Relaxed point defects in Ca4Sb2Te (I-42d)

Each is one defect in a periodic cell, named by the atoms that it adds and removes. Nearby atoms may have rearranged, and its site needn't be the most stable one. Unless it was free, the lattice is the bulk crystal's, which may come from another functional.

One Te vacancy (Ca40Sb20Te9), relaxed in r2SCAN+rVV10:
69
Lattice="9.4415 0 -9.4331 0 -9.4415 -9.4331 4.7207 -4.7207 -33.0159" pbc="T T T"
Sb 11.792 -10.672 -43.624
Ca 13.473 -7.697 -42.972
Sb 8.167 -11.818 -41.267
Sb 10.723 -7.064 -41.271
Ca 11.098 -10.146 -40.634
Ca 5.435 -12.508 -39.503
Ca 8.736 -12.516 -38.27
Ca 10.151 -6.366 -38.273
Te 9.441 -9.44 -37.738
Ca 6.367 -8.733 -37.192
Sb 5.966 -11.796 -36.529
Ca 12.511 -4.004 -35.907
Te 9.439 -4.717 -35.379
Ca 8.73 -11.094 -34.826
Ca 10.145 -7.788 -34.827
Sb 7.062 -8.163 -34.194
Ca 5.414 -11.061 -33.545
Ca 7.704 -5.407 -32.493
Ca 11.064 -4.02 -32.471
Sb 8.198 -11.795 -31.832
Sb 10.67 -7.081 -31.838
Ca 11.087 -10.154 -31.198
Ca 7.796 -8.716 -31.204
Te 4.721 -9.439 -30.647
Ca 4.01 -6.369 -30.073
Sb 7.075 -5.955 -29.482
Sb 11.8 -3.478 -29.481
Ca 10.152 -6.372 -28.844
Te 9.449 -9.447 -28.301
Ca 3.072 -10.152 -27.753
Ca 6.373 -8.739 -27.767
Sb 3.475 -7.081 -27.103
Ca 6.365 -5.434 -26.481
Te 9.443 -4.724 -25.94
Ca 10.157 -7.797 -25.407
Sb 2.355 -10.685 -24.761
Sb 7.077 -8.199 -24.78
Ca 4.006 -7.793 -24.115
Te 4.716 -4.712 -23.571
Ca 7.794 -5.424 -23.045
Ca 7.79 -8.728 -21.81
Te 4.72 -9.444 -21.233
Ca 4.013 -6.372 -20.682
Ca 5.432 -3.071 -20.684
Sb 7.102 -5.999 -20.047
Ca 8.747 -3.097 -19.41
Ca 3.102 -10.143 -18.337
Ca 6.461 -8.752 -18.342
Sb 3.498 -7.082 -17.691
Sb 5.966 -2.372 -17.692
Ca 6.371 -5.445 -17.055
Ca 3.075 -4.014 -17.052
Te 9.44 -4.723 -16.498
Ca 8.73 -1.651 -15.973
Sb 7.092 -8.206 -15.331
Ca 4.018 -7.791 -14.696
Ca 5.428 -1.65 -14.697
Te 4.723 -4.72 -14.151
Ca 7.791 -5.423 -13.602
Ca 1.653 -4.013 -13.606
Sb 1.237 -7.087 -12.971
Sb 8.207 -2.348 -12.967
Ca 3.999 -6.366 -11.246
Ca 5.444 -3.075 -11.247
Sb 2.369 -3.494 -10.611
Ca 0.691 -6.462 -9.958
Ca 3.065 -4.015 -7.621
Sb 2.367 -1.247 -5.919
Ca 1.654 -0.71 -2.945
